Relaxed point defects in Ti17Ge16Ru31 (I-43m)

Each is one defect in a periodic cell, named by the atoms that it adds and removes. Nearby atoms may have rearranged, and its site needn't be the most stable one. Unless it was free, the lattice is the bulk crystal's, which may come from another functional.

One Ti vacancy (Ge32Ru62Ti33, net moment 1.7 μB), relaxed in r2SCAN:
127
Lattice="0 0 -12.0952 0 12.0952 0 12.0952 0 0" pbc="T T T"
Ti 1.428 1.428 -10.668
Ge 10.633 1.438 -10.657
Ge 1.438 10.633 -10.657
Ti 10.642 10.642 -10.665
Ge 4.516 1.493 -10.602
Ti 7.551 1.498 -10.597
Ge 1.493 4.516 -10.602
Ti 4.516 4.516 -10.602
Ge 7.548 4.523 -10.603
Ti 10.571 4.52 -10.595
Ge 4.523 7.548 -10.603
Ti 1.498 7.551 -10.597
Ti 7.555 7.555 -10.599
Ge 10.577 7.555 -10.601
Ti 4.52 10.571 -10.595
Ge 7.555 10.577 -10.601
Ru 2.989 2.989 -9.106
Ru 6.032 2.999 -9.096
Ru 9.069 3 -9.095
Ru 12.081 3.007 -9.088
Ru 2.999 6.032 -9.096
Ru 6.035 6.035 -9.065
Ru 9.07 6.038 -9.094
Ru 12.083 6.035 -9.082
Ru 3 9.069 -9.095
Ru 6.038 9.07 -9.094
Ru 9.08 9.08 -9.103
Ru 12.085 9.064 -9.088
Ru 3.007 12.081 -9.088
Ru 6.035 12.083 -9.082
Ru 9.064 12.085 -9.088
Ru 12.083 12.083 -9.068
Ge 1.493 1.493 -7.579
Ti 4.516 1.493 -7.579
Ge 7.548 1.492 -7.573
Ti 10.571 1.5 -7.576
Ti 1.493 4.516 -7.579
Ge 4.487 4.487 -7.608
Ti 7.578 4.491 -7.604
Ge 10.578 4.522 -7.573
Ge 1.492 7.548 -7.573
Ti 4.491 7.578 -7.604
Ge 7.573 7.573 -7.595
Ti 10.575 7.555 -7.579
Ti 1.5 10.571 -7.576
Ge 4.522 10.578 -7.573
Ti 7.555 10.575 -7.579
Ge 10.578 10.578 -7.579
Ru 2.999 2.999 -6.063
Ru 6.035 3.03 -6.06
Ru 9.07 3.001 -6.057
Ru 12.083 3.013 -6.06
Ru 3.03 6.035 -6.06
Ti 6.033 6.033 -6.062
Ru 9.038 6.038 -6.057
Ru 12.082 6.036 -6.06
Ru 6.038 9.038 -6.057
Ru 3.001 9.07 -6.057
Ru 9.072 9.072 -6.06
Ru 12.084 9.058 -6.06
Ru 3.013 12.083 -6.06
Ru 6.036 12.082 -6.06
Ru 9.058 12.084 -6.06
Ru 12.083 12.083 -6.059
Ti 1.498 1.498 -4.544
Ge 4.523 1.492 -4.547
Ti 7.555 1.496 -4.54
Ge 10.577 1.494 -4.54
Ge 1.492 4.523 -4.547
Ti 4.491 4.491 -4.517
Ge 7.573 4.5 -4.522
Ti 10.575 4.517 -4.541
Ge 10.584 7.549 -4.546
Ti 1.496 7.555 -4.54
Ge 4.5 7.573 -4.522
Ti 7.595 7.595 -4.5
Ge 1.494 10.577 -4.54
Ti 4.517 10.575 -4.541
Ge 7.549 10.584 -4.546
Ti 10.574 10.574 -4.544
Ru 6.038 6.038 -3.057
Ru 12.083 12.083 -3.052
Ru 3 3 -3.027
Ru 6.038 3.001 -3.025
Ru 9.08 2.992 -3.015
Ru 12.085 3.007 -3.031
Ru 3.001 6.038 -3.025
Ru 9.072 6.035 -3.023
Ru 12.084 6.035 -3.037
Ru 2.992 9.08 -3.015
Ru 6.035 9.072 -3.023
Ru 9.068 9.068 -3.027
Ru 12.081 9.065 -3.031
Ru 3.007 12.085 -3.031
Ru 6.035 12.084 -3.037
Ru 9.065 12.081 -3.031
Ge 1.438 1.438 -1.463
Ti 10.642 1.43 -1.453
Ti 4.52 1.5 -1.524
Ge 7.555 1.494 -1.518
Ti 1.5 4.52 -1.524
Ge 4.522 4.522 -1.517
Ti 7.555 4.517 -1.52
Ge 10.578 4.516 -1.517
Ge 7.549 7.549 -1.512
Ge 1.494 7.555 -1.518
Ti 4.517 7.555 -1.52
Ti 10.574 7.551 -1.521
Ti 1.43 10.642 -1.453
Ge 4.516 10.578 -1.517
Ti 7.551 10.574 -1.521
Ge 10.635 10.635 -1.46
Ru 3.007 3.007 -0.015
Ru 6.035 3.013 -0.013
Ru 9.064 3.007 -0.01
Ru 12.083 3.028 -0.012
Ru 3.013 6.035 -0.013
Ru 6.036 6.036 -0.013
Ru 9.058 6.035 -0.012
Ru 12.083 6.036 -0.012
Ru 12.083 9.043 -0.012
Ru 3.007 9.064 -0.01
Ru 6.035 9.058 -0.012
Ru 9.065 9.065 -0.014
Ru 3.028 12.083 -0.012
Ru 6.036 12.083 -0.012
Ru 9.043 12.083 -0.012
